Relaxed surfaces of N3Ti4 (Cmmm)

Miller indices refer to the conventional cell with roughly a = 6.0 Å, b = 8.4 Å, c = 3.0 Å. A slab's termination, or an adsorbate's site, needn't be the most stable one. Unless it was free, the lattice is the bulk crystal's, which may come from another functional.

A (201) slab (15 N and 20 Ti atoms), relaxed in r2SCAN:
35
Lattice="5.959 0 0 0.0399 5.9589 0 0 0 23.2459" pbc="T T F"
N 2.99 0.005 7.295
N 0.025 2.99 7.295
N 3.006 2.986 7.327
Ti 1.575 1.565 7.48
Ti 4.443 1.555 7.505
Ti 1.584 4.433 7.505
Ti 4.444 4.414 7.458
Ti 0.027 0.027 9.537
Ti 2.964 0.025 9.535
N 1.512 1.501 9.504
N 4.489 1.493 9.514
Ti 0.045 2.964 9.535
Ti 2.999 2.979 9.464
N 1.523 4.479 9.514
N 0 0 11.623
N 2.98 0 11.623
Ti 1.465 1.456 11.553
Ti 4.501 1.468 11.623
N 0.02 2.979 11.623
Ti 1.498 4.491 11.623
Ti 4.533 4.503 11.693
N 4.475 1.48 13.732
Ti 5.954 2.995 13.711
N 1.509 4.465 13.732
N 4.487 4.457 13.742
Ti 3.035 5.934 13.711
Ti 5.972 5.932 13.709
Ti 3 2.98 13.782
Ti 4.414 1.526 15.741
Ti 1.556 4.404 15.741
Ti 1.555 1.544 15.788
Ti 4.424 4.394 15.766
N 2.993 2.973 15.919
N 5.974 2.969 15.951
N 3.009 5.954 15.951

A (010) slab (12 N and 16 Ti atoms), relaxed in r2SCAN with the first 14 atoms held:
28
Lattice="2.9993 0 0 0 5.9591 0 0 0 29.4408" pbc="T T F"
Ti 0 2.98 11.55
Ti 0 0 11.634
N 1.5 1.49 11.592
N 1.5 4.469 11.592
N 0 0 13.692
Ti 1.5 1.426 13.692
Ti 1.5 4.533 13.692
Ti 0 0 15.749
N 1.5 1.49 15.791
Ti 0 2.98 15.834
N 1.5 4.469 15.791
Ti 1.5 1.554 17.891
N 0 2.98 17.891
Ti 1.5 4.406 17.891
N 1.5 1.488 7.341
N 1.5 4.471 7.341
Ti 0 0 7.549
Ti 0 2.98 7.494
Ti 1.5 1.558 9.503
N 0 2.98 9.502
Ti 1.5 4.401 9.503
Ti 0 2.98 19.934
Ti 0 0 20.012
N 1.5 1.491 20.011
N 1.5 4.468 20.011
Ti 1.5 1.395 22.01
Ti 1.5 4.565 22.01
N 0 0 22.187
